Relaxed structures from a DFT study of C at the (20-21)[1-210] symmetric tilt grain boundary in hcp Ru

They can include metastable forms and reference structures, such as a clean host or a free molecule. Learned potentials proposed many of the starting structures, and made any amorphous part.

A periodic cell (CRu132), relaxed in r2SCAN with the first 18 atoms held:
133
Lattice="8.1123 0 0 -4.0562 8.8405 0 0 0 25.0707" pbc="T T T"
Ru 1.352 1.648 0
Ru 4.056 1.648 0
Ru 6.76 1.648 0
Ru -1.352 8.221 0
Ru 1.352 8.221 0
Ru 4.056 8.221 0
Ru -1.352 4.112 1.175
Ru 1.352 4.112 1.175
Ru 4.056 4.112 1.175
Ru -2.704 6.351 1.331
Ru 0 6.351 1.331
Ru 2.704 6.351 1.331
Ru -2.704 6.351 23.74
Ru 0 6.351 23.74
Ru 2.704 6.351 23.74
Ru -1.352 4.112 23.895
Ru 1.352 4.112 23.895
Ru 4.056 4.112 23.895
Ru 1.348 0 2.201
Ru 6.758 0 2.201
Ru -0.003 8.838 2.202
Ru 0 2.245 2.361
Ru 2.704 2.242 2.358
Ru 5.408 2.242 2.358
Ru -0.001 4.707 3.38
Ru 2.707 4.704 3.376
Ru 5.403 4.704 3.377
Ru -1.355 6.985 3.514
Ru 1.353 6.986 3.514
Ru 4.055 6.985 3.515
Ru -0.003 0.605 4.475
Ru 2.697 0.608 4.468
Ru 5.409 0.608 4.469
Ru 4.056 2.854 4.643
Ru 1.354 2.856 4.655
Ru 6.758 2.855 4.655
Ru -1.353 5.343 5.611
Ru 1.345 5.343 5.611
Ru 4.052 5.342 5.605
Ru -2.706 7.605 5.796
Ru 0 7.626 5.773
Ru 2.707 7.605 5.796
Ru 1.349 1.212 6.722
Ru 4.053 1.213 6.72
Ru 6.756 1.212 6.723
Ru 0.001 3.449 6.881
Ru 2.706 3.474 6.915
Ru 5.407 3.474 6.916
Ru -0.003 5.968 7.752
Ru -2.735 5.974 7.853
Ru 2.729 5.974 7.853
Ru 1.356 8.22 8.05
Ru -1.356 8.221 8.05
Ru 4.057 8.217 8.051
Ru -0.002 1.822 9.002
Ru 2.709 1.807 9.013
Ru 5.399 1.807 9.013
Ru -1.422 4.079 9.129
Ru 1.418 4.079 9.129
Ru 4.055 4.111 9.129
C -0.002 5.406 9.659
Ru 4.055 6.555 10.197
Ru -1.447 6.625 10.278
Ru 1.444 6.624 10.278
Ru -2.714 8.838 10.327
Ru 0 8.829 10.346
Ru 2.714 8.838 10.327
Ru 1.364 2.438 11.216
Ru 4.052 2.449 11.212
Ru 6.739 2.438 11.216
Ru 2.74 4.668 11.411
Ru 5.369 4.668 11.409
Ru -0.002 4.567 11.492
Ru -2.711 7.193 12.546
Ru 2.704 7.193 12.545
Ru -0.001 0.615 12.556
Ru 2.709 0.612 12.559
Ru 5.402 0.612 12.559
Ru -0.004 7.192 12.594
Ru 2.703 4.738 13.746
Ru 5.41 4.737 13.745
Ru 0.001 4.768 13.796
Ru 1.348 2.491 13.88
Ru 4.054 2.49 13.882
Ru 6.759 2.49 13.88
Ru 1.35 0.005 14.759
Ru 4.056 0.007 14.763
Ru 6.762 0.005 14.759
Ru -1.36 6.614 14.94
Ru 1.358 6.614 14.94
Ru 4.056 6.602 14.937
Ru -1.355 4.125 15.946
Ru 1.355 4.125 15.947
Ru 4.056 4.129 15.941
Ru -0.001 1.85 16.073
Ru 2.704 1.853 16.074
Ru 5.406 1.852 16.073
Ru -1.353 8.234 17.039
Ru 1.353 8.234 17.039
Ru 4.056 8.235 17.039
Ru -2.708 5.982 17.216
Ru -0.002 5.984 17.212
Ru 2.705 5.982 17.216
Ru 0.002 3.495 18.17
Ru 2.707 3.492 18.173
Ru 5.409 3.492 18.172
Ru 1.35 1.235 18.355
Ru 4.054 1.235 18.355
Ru 6.759 1.235 18.355
Ru -2.703 7.616 19.28
Ru 0.001 7.616 19.28
Ru 2.705 7.616 19.28
Ru -1.355 5.355 19.466
Ru 1.349 5.356 19.466
Ru 4.053 5.356 19.468
Ru 1.352 2.866 20.421
Ru 4.056 2.866 20.422
Ru 6.761 2.866 20.422
Ru -0.001 0.616 20.599
Ru 2.703 0.616 20.599
Ru 5.407 0.616 20.598
Ru -1.353 6.996 21.56
Ru 1.352 6.997 21.56
Ru 4.055 6.997 21.561
Ru 0 4.716 21.689
Ru 2.704 4.716 21.689
Ru 5.408 4.716 21.689
Ru 0 2.248 22.709
Ru 2.704 2.248 22.709
Ru 5.408 2.248 22.709
Ru 1.35 0.004 22.871
Ru 4.054 0.005 22.872
Ru 6.758 0.005 22.871

A periodic cell (CRu132), relaxed in r2SCAN with the first 18 atoms held:
133
Lattice="8.1123 0 0 -4.0562 8.8405 0 0 0 25.0707" pbc="T T T"
Ru 1.352 1.648 0
Ru 4.056 1.648 0
Ru 6.76 1.648 0
Ru -1.352 8.221 0
Ru 1.352 8.221 0
Ru 4.056 8.221 0
Ru -1.352 4.112 1.175
Ru 1.352 4.112 1.175
Ru 4.056 4.112 1.175
Ru -2.704 6.351 1.331
Ru 0 6.351 1.331
Ru 2.704 6.351 1.331
Ru -2.704 6.351 23.74
Ru 0 6.351 23.74
Ru 2.704 6.351 23.74
Ru -1.352 4.112 23.895
Ru 1.352 4.112 23.895
Ru 4.056 4.112 23.895
Ru 1.348 0.005 2.199
Ru 4.053 0.007 2.199
Ru 6.758 0.005 2.199
Ru 0 2.249 2.36
Ru 2.705 2.249 2.359
Ru 5.408 2.249 2.358
Ru -0.001 4.718 3.381
Ru 2.704 4.716 3.38
Ru 5.406 4.716 3.379
Ru -1.353 6.997 3.509
Ru 1.351 6.997 3.509
Ru 4.056 7 3.512
Ru -0.003 0.619 4.469
Ru 2.705 0.617 4.462
Ru 5.401 0.617 4.462
Ru 1.355 2.869 4.65
Ru 6.757 2.869 4.65
Ru 4.055 2.866 4.653
Ru -1.361 5.362 5.599
Ru 1.353 5.363 5.599
Ru 4.052 5.361 5.606
Ru -2.701 7.621 5.795
Ru 0 7.622 5.784
Ru 2.701 7.621 5.794
Ru 1.341 1.242 6.721
Ru 4.052 1.242 6.721
Ru 6.764 1.243 6.722
Ru 0 3.53 6.871
Ru 2.707 3.504 6.905
Ru 5.406 3.503 6.905
Ru -2.707 5.978 7.862
Ru -0.003 5.984 7.86
Ru 2.702 5.979 7.863
Ru -1.352 8.235 8.047
Ru 1.353 8.235 8.047
Ru 4.057 8.211 8.011
Ru -0.001 1.878 8.855
Ru 2.735 1.866 8.989
Ru 5.371 1.866 8.989
Ru -1.355 4.142 9.147
Ru 1.352 4.142 9.146
Ru 4.055 4.135 9.147
Ru 4.053 6.602 10.134
Ru -1.344 6.58 10.153
Ru 1.338 6.579 10.152
Ru 4.055 0.004 10.313
Ru -2.64 8.806 10.305
Ru 2.637 8.806 10.304
C -0.005 1.351 10.752
Ru 4.051 2.487 11.213
Ru 1.445 2.537 11.341
Ru 6.657 2.537 11.343
Ru 2.71 4.775 11.348
Ru 5.399 4.775 11.348
Ru -0.001 4.757 11.368
Ru -0.002 0.553 12.611
Ru 2.744 0.58 12.569
Ru 5.365 0.579 12.57
Ru -2.693 7.16 12.568
Ru -0.004 7.162 12.551
Ru 2.683 7.159 12.57
Ru -0.002 4.702 13.729
Ru 2.702 4.704 13.722
Ru 5.407 4.704 13.722
Ru 1.363 2.472 13.921
Ru 4.052 2.467 13.892
Ru 6.741 2.472 13.921
Ru -2.695 8.817 14.775
Ru -0.001 8.812 14.773
Ru 2.693 8.818 14.776
Ru -1.356 6.565 14.927
Ru 1.352 6.565 14.927
Ru 4.054 6.571 14.913
Ru 4.054 4.117 15.943
Ru -1.356 4.113 15.952
Ru 1.352 4.113 15.952
Ru -0.002 1.829 16.078
Ru 2.705 1.829 16.083
Ru 5.403 1.829 16.084
Ru -1.353 8.208 17.044
Ru 1.35 8.208 17.044
Ru 4.055 8.212 17.036
Ru -2.707 5.962 17.214
Ru -0.003 5.96 17.216
Ru 2.701 5.962 17.214
Ru 0 3.473 18.171
Ru 2.705 3.474 18.171
Ru 5.407 3.475 18.171
Ru 1.35 1.215 18.358
Ru 4.053 1.216 18.361
Ru 6.756 1.215 18.358
Ru -2.705 7.6 19.283
Ru 0 7.599 19.284
Ru 2.705 7.6 19.283
Ru -1.356 5.341 19.467
Ru 1.349 5.341 19.466
Ru 4.053 5.341 19.467
Ru 1.352 2.854 20.423
Ru 4.056 2.854 20.424
Ru 6.76 2.854 20.423
Ru -0.002 0.605 20.601
Ru 2.702 0.605 20.601
Ru 5.407 0.605 20.601
Ru -1.353 6.988 21.56
Ru 1.351 6.987 21.56
Ru 4.055 6.987 21.56
Ru -0.001 4.707 21.69
Ru 2.703 4.708 21.689
Ru 5.407 4.708 21.688
Ru -0.001 2.243 22.711
Ru 2.703 2.243 22.711
Ru 5.407 2.243 22.711
Ru 1.35 0 22.871
Ru 4.054 0 22.872
Ru 6.758 0 22.871

A periodic cell (CRu132), relaxed in r2SCAN with the first 18 atoms held:
133
Lattice="8.1123 0 0 -4.0562 8.8405 0 0 0 25.0707" pbc="T T T"
Ru 1.352 1.648 0
Ru 4.056 1.648 0
Ru 6.76 1.648 0
Ru -1.352 8.221 0
Ru 1.352 8.221 0
Ru 4.056 8.221 0
Ru -1.352 4.112 1.175
Ru 1.352 4.112 1.175
Ru 4.056 4.112 1.175
Ru -2.704 6.351 1.331
Ru 0 6.351 1.331
Ru 2.704 6.351 1.331
Ru -2.704 6.351 23.74
Ru 0 6.351 23.74
Ru 2.704 6.351 23.74
Ru -1.352 4.112 23.895
Ru 1.352 4.112 23.895
Ru 4.056 4.112 23.895
Ru 1.349 0.004 2.199
Ru 4.053 0.004 2.201
Ru 6.758 0.004 2.2
Ru 0 2.246 2.359
Ru 2.704 2.247 2.358
Ru 5.408 2.248 2.358
Ru -0.001 4.714 3.381
Ru 2.703 4.713 3.379
Ru 5.407 4.713 3.379
Ru -1.352 6.992 3.51
Ru 1.351 6.992 3.511
Ru 4.056 6.996 3.511
Ru -0.003 0.616 4.469
Ru 2.705 0.614 4.462
Ru 5.402 0.614 4.462
Ru 4.056 2.862 4.643
Ru 1.356 2.868 4.653
Ru 6.756 2.868 4.653
Ru -1.357 5.36 5.603
Ru 1.35 5.36 5.603
Ru 4.053 5.353 5.603
Ru -2.702 7.617 5.792
Ru 0.001 7.62 5.792
Ru 2.703 7.617 5.791
Ru 1.343 1.239 6.721
Ru 4.054 1.235 6.721
Ru 6.763 1.239 6.722
Ru 0.001 3.503 6.869
Ru 2.705 3.499 6.912
Ru 5.41 3.5 6.912
Ru -2.712 6 7.851
Ru -0.002 5.993 7.854
Ru 2.707 6 7.852
Ru -1.348 8.228 8.042
Ru 1.35 8.229 8.042
Ru 4.057 8.197 8.03
Ru -0.001 1.771 8.887
Ru 2.738 1.833 8.995
Ru 5.371 1.833 8.995
Ru 4.055 4.121 9.135
Ru -1.413 4.159 9.118
Ru 1.41 4.158 9.117
C -0.005 3.197 10.232
Ru -1.368 6.629 10.162
Ru 1.365 6.629 10.162
Ru 4.054 6.627 10.152
Ru 1.351 0.006 10.34
Ru 4.057 0.003 10.338
Ru 6.762 0.006 10.34
Ru 4.052 2.494 11.21
Ru 1.456 2.5 11.332
Ru 6.648 2.503 11.335
Ru 0 4.827 11.414
Ru 2.737 4.771 11.364
Ru 5.374 4.772 11.364
Ru 0 0.604 12.569
Ru 2.707 0.589 12.567
Ru 5.406 0.587 12.567
Ru -2.709 7.191 12.552
Ru -0.003 7.202 12.571
Ru 2.704 7.191 12.552
Ru 0 4.727 13.745
Ru 2.703 4.717 13.722
Ru 5.41 4.718 13.722
Ru 1.357 2.476 13.915
Ru 4.054 2.476 13.887
Ru 6.751 2.476 13.917
Ru -2.705 8.822 14.769
Ru 0.001 8.826 14.772
Ru 2.705 8.822 14.769
Ru -1.355 6.581 14.928
Ru 1.354 6.58 14.928
Ru 4.056 6.579 14.921
Ru 4.056 4.121 15.94
Ru -1.354 4.12 15.952
Ru 1.354 4.12 15.952
Ru -0.001 1.837 16.084
Ru 2.706 1.839 16.079
Ru 5.405 1.839 16.079
Ru -1.353 8.22 17.039
Ru 1.353 8.22 17.039
Ru 4.056 8.221 17.039
Ru -2.708 5.97 17.213
Ru -0.001 5.971 17.214
Ru 2.705 5.97 17.213
Ru 0.001 3.483 18.172
Ru 2.707 3.482 18.17
Ru 5.408 3.482 18.17
Ru 1.351 1.223 18.358
Ru 4.054 1.222 18.359
Ru 6.758 1.223 18.358
Ru -2.703 7.606 19.281
Ru 0.001 7.606 19.282
Ru 2.705 7.607 19.281
Ru -1.355 5.347 19.466
Ru 1.35 5.348 19.466
Ru 4.054 5.348 19.467
Ru 1.353 2.86 20.422
Ru 4.057 2.859 20.422
Ru 6.761 2.859 20.423
Ru -0.001 0.61 20.6
Ru 2.703 0.61 20.6
Ru 5.407 0.61 20.6
Ru -1.353 6.991 21.56
Ru 1.351 6.991 21.56
Ru 4.056 6.991 21.56
Ru -0.001 4.712 21.689
Ru 2.704 4.711 21.689
Ru 5.407 4.711 21.688
Ru -0.001 2.245 22.71
Ru 2.704 2.245 22.711
Ru 5.408 2.245 22.711
Ru 1.35 0.002 22.871
Ru 4.054 0.002 22.872
Ru 6.758 0.002 22.871

A periodic cell (CRu132), relaxed in r2SCAN with the first 18 atoms held:
133
Lattice="8.1123 0 0 -4.0562 8.8405 0 0 0 25.0707" pbc="T T T"
Ru 1.352 1.648 0
Ru 4.056 1.648 0
Ru 6.76 1.648 0
Ru -1.352 8.221 0
Ru 1.352 8.221 0
Ru 4.056 8.221 0
Ru -1.352 4.112 1.175
Ru 1.352 4.112 1.175
Ru 4.056 4.112 1.175
Ru -2.704 6.351 1.331
Ru 0 6.351 1.331
Ru 2.704 6.351 1.331
Ru -2.704 6.351 23.74
Ru 0 6.351 23.74
Ru 2.704 6.351 23.74
Ru -1.352 4.112 23.895
Ru 1.352 4.112 23.895
Ru 4.056 4.112 23.895
Ru 1.35 0.002 2.197
Ru 4.054 0.001 2.198
Ru 6.757 0.002 2.197
Ru 0 2.244 2.357
Ru 2.704 2.244 2.357
Ru 5.409 2.243 2.357
Ru -0.001 4.708 3.374
Ru 2.703 4.707 3.372
Ru 5.407 4.707 3.372
Ru -1.353 6.989 3.508
Ru 1.352 6.989 3.508
Ru 4.056 6.991 3.501
Ru -0.003 0.613 4.465
Ru 2.701 0.61 4.468
Ru 5.406 0.61 4.467
Ru 1.352 2.86 4.645
Ru 4.057 2.854 4.641
Ru 6.76 2.86 4.645
Ru -1.358 5.345 5.598
Ru 1.351 5.346 5.598
Ru 4.053 5.343 5.583
Ru -2.706 7.61 5.776
Ru 0 7.609 5.786
Ru 2.707 7.611 5.777
Ru 1.345 1.223 6.711
Ru 4.053 1.224 6.712
Ru 6.761 1.223 6.711
Ru 0.001 3.478 6.902
Ru 2.706 3.474 6.895
Ru 5.409 3.474 6.896
Ru -2.712 5.954 7.799
Ru -0.003 5.961 7.835
Ru 2.706 5.953 7.797
Ru -1.363 8.233 8.007
Ru 1.364 8.233 8.007
Ru 4.056 8.224 8.041
Ru -0.003 1.843 9.005
Ru 2.693 1.839 8.997
Ru 5.414 1.84 8.998
Ru -1.366 4.099 9.122
Ru 1.364 4.099 9.122
Ru 4.055 4.115 9.13
Ru -1.529 6.54 10.036
Ru 1.524 6.541 10.034
Ru 4.053 6.604 10.22
Ru 1.34 0.021 10.331
Ru 4.055 0.028 10.292
Ru 6.771 0.021 10.331
C -0.001 6.952 11.074
Ru 1.339 2.502 11.206
Ru 4.051 2.462 11.205
Ru 6.763 2.502 11.206
Ru 2.721 4.695 11.381
Ru 5.387 4.695 11.381
Ru -0.001 4.775 11.363
Ru -0.002 0.621 12.547
Ru -2.72 7.186 12.546
Ru 2.708 7.189 12.544
Ru 2.68 0.639 12.564
Ru 5.425 0.638 12.564
Ru -0.007 7.226 12.9
Ru 2.7 4.734 13.735
Ru 5.407 4.734 13.736
Ru -0.003 4.701 13.754
Ru 1.348 2.488 13.881
Ru 4.051 2.497 13.883
Ru 6.754 2.489 13.881
Ru 1.348 0.009 14.772
Ru 6.759 0.008 14.772
Ru 4.055 0.056 14.842
Ru 4.052 6.6 14.932
Ru -1.365 6.587 14.978
Ru 1.358 6.587 14.976
Ru 4.053 4.134 15.948
Ru -1.357 4.134 15.955
Ru 1.352 4.133 15.956
Ru -0.003 1.857 16.078
Ru 2.692 1.867 16.09
Ru 5.414 1.868 16.09
Ru 4.055 8.232 17.044
Ru -1.36 8.239 17.056
Ru 1.356 8.24 17.055
Ru -2.715 5.981 17.237
Ru -0.004 5.982 17.232
Ru 2.706 5.982 17.237
Ru -0.001 3.495 18.176
Ru 2.705 3.494 18.182
Ru 5.407 3.493 18.182
Ru 1.346 1.238 18.363
Ru 4.053 1.24 18.364
Ru 6.759 1.237 18.363
Ru -2.707 7.619 19.294
Ru -0.001 7.619 19.291
Ru 2.706 7.619 19.294
Ru -1.356 5.359 19.477
Ru 1.349 5.358 19.477
Ru 4.052 5.358 19.479
Ru 1.351 2.867 20.428
Ru 4.055 2.866 20.429
Ru 6.76 2.868 20.427
Ru -0.002 0.619 20.607
Ru 2.702 0.618 20.606
Ru 5.406 0.618 20.606
Ru -1.353 6.998 21.566
Ru 1.351 6.998 21.566
Ru 4.055 6.998 21.567
Ru -0.001 4.716 21.693
Ru 2.703 4.716 21.694
Ru 5.407 4.716 21.694
Ru -0.001 2.248 22.714
Ru 2.703 2.248 22.714
Ru 5.407 2.248 22.714
Ru 1.35 0.005 22.875
Ru 4.054 0.006 22.874
Ru 6.758 0.006 22.875

A periodic cell (CRu132), relaxed in r2SCAN with the first 18 atoms held:
133
Lattice="8.1123 0 0 -4.0562 8.8405 0 0 0 25.0707" pbc="T T T"
Ru 1.352 1.648 0
Ru 4.056 1.648 0
Ru 6.76 1.648 0
Ru -1.352 8.221 0
Ru 1.352 8.221 0
Ru 4.056 8.221 0
Ru -1.352 4.112 1.175
Ru 1.352 4.112 1.175
Ru 4.056 4.112 1.175
Ru -2.704 6.351 1.331
Ru 0 6.351 1.331
Ru 2.704 6.351 1.331
Ru -2.704 6.351 23.74
Ru 0 6.351 23.74
Ru 2.704 6.351 23.74
Ru -1.352 4.112 23.895
Ru 1.352 4.112 23.895
Ru 4.056 4.112 23.895
Ru -2.707 8.839 2.198
Ru -0.003 8.839 2.2
Ru 2.702 8.839 2.198
Ru 0 2.241 2.356
Ru 2.703 2.242 2.358
Ru 5.409 2.241 2.359
Ru -0.001 4.705 3.377
Ru 2.704 4.705 3.378
Ru 5.406 4.705 3.379
Ru -1.354 6.984 3.509
Ru 1.352 6.984 3.509
Ru 4.055 6.987 3.506
Ru -0.002 0.604 4.467
Ru 2.702 0.604 4.469
Ru 5.404 0.604 4.468
Ru 1.352 2.853 4.649
Ru 4.056 2.853 4.642
Ru 6.76 2.853 4.649
Ru -1.357 5.337 5.604
Ru 1.349 5.338 5.604
Ru 4.052 5.333 5.591
Ru -2.707 7.596 5.784
Ru 0 7.601 5.786
Ru 2.707 7.596 5.784
Ru 1.344 1.216 6.713
Ru 4.053 1.224 6.7
Ru 6.761 1.216 6.714
Ru 0 3.475 6.907
Ru 2.697 3.473 6.908
Ru 5.416 3.473 6.908
Ru -2.705 5.946 7.838
Ru -0.003 5.941 7.847
Ru 2.698 5.945 7.838
Ru -1.353 8.211 8.004
Ru 1.352 8.212 8.004
Ru 4.056 8.213 8.038
Ru -0.003 1.818 8.997
Ru 2.708 1.818 8.979
Ru 5.398 1.818 8.979
Ru -1.363 4.08 9.143
Ru 1.36 4.08 9.142
Ru 4.055 4.11 9.125
Ru -1.473 6.628 10.053
Ru 1.466 6.629 10.052
Ru 4.052 6.549 10.202
Ru -2.72 8.818 10.309
Ru -0.001 8.827 10.317
Ru 2.718 8.817 10.31
C -0.002 6.106 11.118
Ru 1.406 2.386 11.175
Ru 4.05 2.444 11.207
Ru 6.696 2.385 11.176
Ru 2.738 4.674 11.368
Ru 5.368 4.675 11.367
Ru -0.003 4.317 11.643
Ru -0.002 0.612 12.544
Ru -2.731 7.185 12.541
Ru 2.722 7.187 12.542
Ru 2.7 0.592 12.558
Ru 5.406 0.592 12.558
Ru -0.005 7.215 12.687
Ru 2.695 4.741 13.729
Ru 5.415 4.741 13.729
Ru 1.354 2.484 13.87
Ru 4.053 2.494 13.877
Ru 6.751 2.485 13.87
Ru -0.002 4.768 13.89
Ru 1.35 0.021 14.767
Ru 6.759 0.02 14.766
Ru 4.055 0.058 14.825
Ru -1.368 6.637 14.95
Ru 1.363 6.637 14.948
Ru 4.054 6.617 14.918
Ru 4.054 4.149 15.939
Ru -1.368 4.137 15.953
Ru 1.365 4.134 15.953
Ru -0.002 1.861 16.075
Ru 2.697 1.873 16.083
Ru 5.41 1.874 16.083
Ru -1.357 8.244 17.047
Ru 1.354 8.243 17.046
Ru 4.055 8.245 17.038
Ru -2.714 5.992 17.225
Ru -0.003 5.993 17.223
Ru 2.708 5.992 17.225
Ru 0 3.505 18.177
Ru 2.709 3.501 18.182
Ru 5.404 3.501 18.182
Ru 1.348 1.246 18.36
Ru 4.053 1.246 18.362
Ru 6.758 1.245 18.36
Ru -2.706 7.623 19.286
Ru 0 7.624 19.285
Ru 2.705 7.623 19.287
Ru -1.356 5.363 19.47
Ru 1.35 5.364 19.47
Ru 4.053 5.364 19.474
Ru 1.351 2.873 20.425
Ru 4.056 2.872 20.429
Ru 6.761 2.873 20.425
Ru -0.002 0.623 20.602
Ru 2.703 0.622 20.602
Ru 5.407 0.623 20.601
Ru -1.353 7.001 21.562
Ru 1.351 7.001 21.562
Ru 4.055 7.002 21.564
Ru -0.001 4.72 21.691
Ru 2.704 4.719 21.692
Ru 5.407 4.719 21.693
Ru -0.001 2.249 22.711
Ru 2.704 2.249 22.711
Ru 5.407 2.249 22.711
Ru 1.35 0.007 22.874
Ru 4.054 0.006 22.873
Ru 6.758 0.007 22.874

A periodic cell (CRu131), relaxed in r2SCAN with the first 18 atoms held:
132
Lattice="8.1123 0 0 -4.0562 8.8405 0 0 0 25.0707" pbc="T T T"
Ru 1.352 1.648 0
Ru 4.056 1.648 0
Ru 6.76 1.648 0
Ru -1.352 8.221 0
Ru 1.352 8.221 0
Ru 4.056 8.221 0
Ru -1.352 4.112 1.175
Ru 1.352 4.112 1.175
Ru 4.056 4.112 1.175
Ru -2.704 6.351 1.331
Ru 0 6.351 1.331
Ru 2.704 6.351 1.331
Ru -2.704 6.351 23.74
Ru 0 6.351 23.74
Ru 2.704 6.351 23.74
Ru -1.352 4.112 23.895
Ru 1.352 4.112 23.895
Ru 4.056 4.112 23.895
Ru 1.348 0.001 2.204
Ru 4.053 0.001 2.205
Ru 6.759 0.001 2.203
Ru 0 2.245 2.363
Ru 2.703 2.245 2.364
Ru 5.408 2.245 2.365
Ru -0.001 4.71 3.387
Ru 2.703 4.71 3.384
Ru 5.407 4.71 3.385
Ru -1.354 6.99 3.521
Ru 1.352 6.991 3.521
Ru 4.055 6.991 3.516
Ru -0.003 0.608 4.479
Ru 2.702 0.609 4.479
Ru 5.404 0.61 4.479
Ru 1.352 2.86 4.659
Ru 4.056 2.859 4.652
Ru 6.76 2.86 4.659
Ru -1.355 5.349 5.615
Ru 1.348 5.349 5.615
Ru 4.052 5.348 5.611
Ru -2.701 7.607 5.804
Ru 0.001 7.605 5.801
Ru 2.701 7.607 5.803
Ru 1.345 1.228 6.728
Ru 4.052 1.219 6.723
Ru 6.759 1.228 6.728
Ru 0 3.482 6.912
Ru 2.704 3.485 6.904
Ru 5.408 3.485 6.904
Ru -2.709 5.971 7.868
Ru -0.003 5.968 7.876
Ru 2.703 5.972 7.868
Ru 4.056 8.223 8.048
Ru -1.367 8.225 8.07
Ru 1.366 8.226 8.07
Ru -0.003 1.829 9.011
Ru 2.713 1.843 8.987
Ru 5.393 1.843 8.988
Ru -1.364 4.118 9.139
Ru 1.36 4.118 9.141
Ru 4.054 4.119 9.145
Ru -1.372 6.593 10.156
Ru 1.367 6.595 10.156
Ru 4.052 6.607 10.168
Ru -2.706 8.833 10.334
Ru -0.002 8.823 10.324
Ru 2.707 8.833 10.336
Ru 1.372 2.447 11.201
Ru 6.728 2.449 11.202
Ru 4.05 2.475 11.202
Ru -0.002 4.75 11.296
Ru 2.709 4.732 11.354
Ru 5.398 4.733 11.354
Ru 2.762 0.574 12.536
Ru 5.346 0.573 12.535
C -0.004 3.044 12.535
Ru -0.006 7.117 12.535
Ru -2.789 7.201 12.535
Ru 2.78 7.201 12.535
Ru 2.71 4.731 13.717
Ru 5.399 4.733 13.717
Ru -0.001 4.749 13.775
Ru 1.373 2.446 13.869
Ru 6.73 2.449 13.869
Ru 4.053 2.474 13.868
Ru -2.707 8.832 14.737
Ru -0.002 8.822 14.747
Ru 2.706 8.833 14.735
Ru -1.371 6.593 14.915
Ru 1.368 6.594 14.914
Ru 4.054 6.607 14.902
Ru -1.364 4.117 15.931
Ru 1.361 4.116 15.93
Ru 4.055 4.118 15.926
Ru -0.002 1.827 16.059
Ru 2.714 1.842 16.082
Ru 5.394 1.842 16.083
Ru -1.368 8.225 17.001
Ru 1.366 8.225 17.001
Ru 4.055 8.223 17.023
Ru -2.709 5.971 17.203
Ru -0.002 5.969 17.195
Ru 2.704 5.971 17.202
Ru 0 3.482 18.159
Ru 2.704 3.484 18.166
Ru 5.408 3.484 18.167
Ru 1.346 1.227 18.343
Ru 4.053 1.218 18.347
Ru 6.76 1.228 18.343
Ru -2.701 7.607 19.268
Ru 0.001 7.604 19.27
Ru 2.701 7.607 19.267
Ru -1.354 5.349 19.455
Ru 1.349 5.348 19.455
Ru 4.053 5.348 19.459
Ru 1.353 2.859 20.412
Ru 4.056 2.858 20.419
Ru 6.76 2.859 20.412
Ru -0.001 0.608 20.591
Ru 2.704 0.609 20.591
Ru 5.406 0.609 20.591
Ru -1.354 6.991 21.55
Ru 1.352 6.991 21.551
Ru 4.055 6.991 21.555
Ru -0.001 4.711 21.683
Ru 2.703 4.711 21.686
Ru 5.408 4.711 21.685
Ru -0.001 2.244 22.707
Ru 2.703 2.245 22.706
Ru 5.408 2.244 22.706
Ru 1.349 0.001 22.867
Ru 4.054 0.001 22.866
Ru 6.759 0.001 22.868
